Relaxed structures from a DFT study of the Rh vacancy on Si-terminated B20 RhSi(111)

They can include metastable forms and reference structures, such as a clean host or a free molecule. Learned potentials proposed many of the starting structures, and made any amorphous part.

A slab (Rh44Si45), relaxed in r2SCAN with the first 42 atoms held:
89
Lattice="9.9338 5.7353 0 -9.9338 5.7353 0 0 0 24" pbc="T T F"
Rh -0.645 2.284 6.5
Rh -4.967 4.035 6.5
Rh 1.656 4.035 6.5
Rh -7.633 5.152 6.5
Rh -1.011 5.152 6.5
Rh 5.612 5.152 6.5
Rh -3.956 8.02 6.5
Rh 2.666 8.02 6.5
Rh -1.656 9.77 6.5
Si 1.656 1.659 7.34
Si -2.702 3.472 7.34
Si 3.921 3.472 7.34
Si -5.576 6.339 7.34
Si 1.046 6.339 7.34
Si 7.669 6.339 7.34
Si -1.656 7.395 7.34
Si 4.967 7.395 7.34
Si 0.609 9.207 7.34
Rh 0 0 8.15
Rh -3.311 5.735 8.15
Rh 3.311 5.735 8.15
Si -6.623 3.824 8.335
Si 0 3.824 8.335
Si 6.623 3.824 8.335
Rh -1.656 2.123 9.204
Rh -4.322 3.24 9.204
Rh 2.301 3.24 9.204
Rh -7.268 6.108 9.204
Rh -0.645 6.108 9.204
Rh 5.978 6.108 9.204
Rh -4.967 7.858 9.204
Rh 1.656 7.858 9.204
Rh -1.011 8.975 9.204
Si 0.609 1.56 10.043
Si -2.265 4.428 10.043
Si 4.358 4.428 10.043
Si -4.967 5.483 10.043
Si 1.656 5.483 10.043
Si 8.278 5.483 10.043
Si -2.702 7.295 10.043
Si 3.921 7.295 10.043
Si 1.046 10.163 10.043
Rh 3.306 9.556 10.841
Rh -0.003 3.824 10.863
Rh -3.307 9.556 10.857
Si -3.315 1.915 10.976
Si 3.309 1.917 10.997
Si 0.007 7.641 11.003
Rh -0.972 1.323 11.903
Rh 2.643 4.245 11.905
Rh -8.303 5.921 11.893
Rh -1.688 5.894 11.898
Rh 4.956 5.902 11.907
Rh -4.29 7.074 11.891
Rh 2.342 7.058 11.897
Rh -0.656 9.94 11.906
Rh -4.052 4.259 12.012
Si -6.052 5.401 12.733
Si 1.018 2.551 12.768
Si -1.644 3.579 12.789
Si 4.99 3.583 12.766
Si 0.588 5.346 12.794
Si 7.245 5.358 12.758
Si -2.27 8.243 12.769
Si 4.34 8.257 12.804
Si 1.691 9.303 12.757
Rh -3.325 1.926 13.335
Rh 3.293 1.949 13.383
Rh 0.015 7.621 13.395
Si -3.313 5.687 13.837
Si -0.006 11.455 13.826
Si 3.33 5.766 13.857
Rh -0.766 2.177 14.602
Rh 1.771 4.013 14.611
Rh -1.066 5.235 14.63
Rh -7.623 5.273 14.58
Rh 5.615 5.316 14.587
Rh -4.044 7.903 14.583
Rh 2.624 7.995 14.598
Rh -1.527 9.701 14.614
Si -2.824 3.498 15.218
Si -5.504 6.18 15.196
Si 4.949 7.572 15.205
Si 1.461 1.653 15.268
Si 4.022 3.659 15.271
Si 1.141 6.22 15.271
Si 7.784 6.161 15.318
Si -1.811 7.375 15.295
Si 0.707 9.37 15.282

A slab (Rh44Si45), relaxed in r2SCAN with the first 42 atoms held:
89
Lattice="9.9338 5.7353 0 -9.9338 5.7353 0 0 0 24" pbc="T T F"
Rh -0.645 2.284 6.5
Rh -4.967 4.035 6.5
Rh 1.656 4.035 6.5
Rh -7.633 5.152 6.5
Rh -1.011 5.152 6.5
Rh 5.612 5.152 6.5
Rh -3.956 8.02 6.5
Rh 2.666 8.02 6.5
Rh -1.656 9.77 6.5
Si 1.656 1.659 7.34
Si -2.702 3.472 7.34
Si 3.921 3.472 7.34
Si -5.576 6.339 7.34
Si 1.046 6.339 7.34
Si 7.669 6.339 7.34
Si -1.656 7.395 7.34
Si 4.967 7.395 7.34
Si 0.609 9.207 7.34
Rh 0 0 8.15
Rh -3.311 5.735 8.15
Rh 3.311 5.735 8.15
Si -6.623 3.824 8.335
Si 0 3.824 8.335
Si 6.623 3.824 8.335
Rh -1.656 2.123 9.204
Rh -4.322 3.24 9.204
Rh 2.301 3.24 9.204
Rh -7.268 6.108 9.204
Rh -0.645 6.108 9.204
Rh 5.978 6.108 9.204
Rh -4.967 7.858 9.204
Rh 1.656 7.858 9.204
Rh -1.011 8.975 9.204
Si 0.609 1.56 10.043
Si -2.265 4.428 10.043
Si 4.358 4.428 10.043
Si -4.967 5.483 10.043
Si 1.656 5.483 10.043
Si 8.278 5.483 10.043
Si -2.702 7.295 10.043
Si 3.921 7.295 10.043
Si 1.046 10.163 10.043
Rh 6.629 3.832 10.842
Rh 3.297 9.556 10.838
Rh -0.011 3.821 10.866
Si -6.621 7.644 10.982
Si 6.618 7.64 11.007
Si 0.015 7.654 11
Rh -1.004 1.336 11.927
Rh 2.638 4.227 11.907
Rh -8.308 5.931 11.901
Rh -1.675 5.907 11.876
Rh 4.96 5.91 11.905
Rh 2.361 7.047 11.902
Rh -0.651 9.96 11.907
Rh -4.062 4.239 11.955
Rh -4.242 7.121 11.955
Si 1.02 2.523 12.765
Si -1.654 3.581 12.831
Si 4.994 3.584 12.817
Si -6.041 5.381 12.791
Si 0.604 5.351 12.763
Si 7.232 5.358 12.753
Si -2.244 8.271 12.76
Si 4.331 8.283 12.838
Si 1.722 9.307 12.769
Rh 3.34 1.936 13.361
Rh -3.35 1.951 13.415
Rh 0.045 7.635 13.383
Si -3.321 5.722 13.628
Si -0.01 11.455 13.834
Si 3.346 5.716 13.859
Rh -0.775 2.162 14.647
Rh 1.796 3.973 14.587
Rh -1.003 5.226 14.594
Rh 5.649 5.226 14.581
Rh -7.626 5.31 14.595
Rh 2.632 7.971 14.611
Rh -1.55 9.623 14.619
Si 4.076 3.454 15.229
Si 4.906 7.468 15.22
Si 1.459 1.656 15.305
Si 7.793 6.102 15.319
Si 1.166 6.185 15.256
Si -1.855 7.348 15.337
Si 0.723 9.377 15.265
Si -2.717 3.531 15.377
Si -5.641 6.584 15.396
Rh -3.519 5.765 15.825
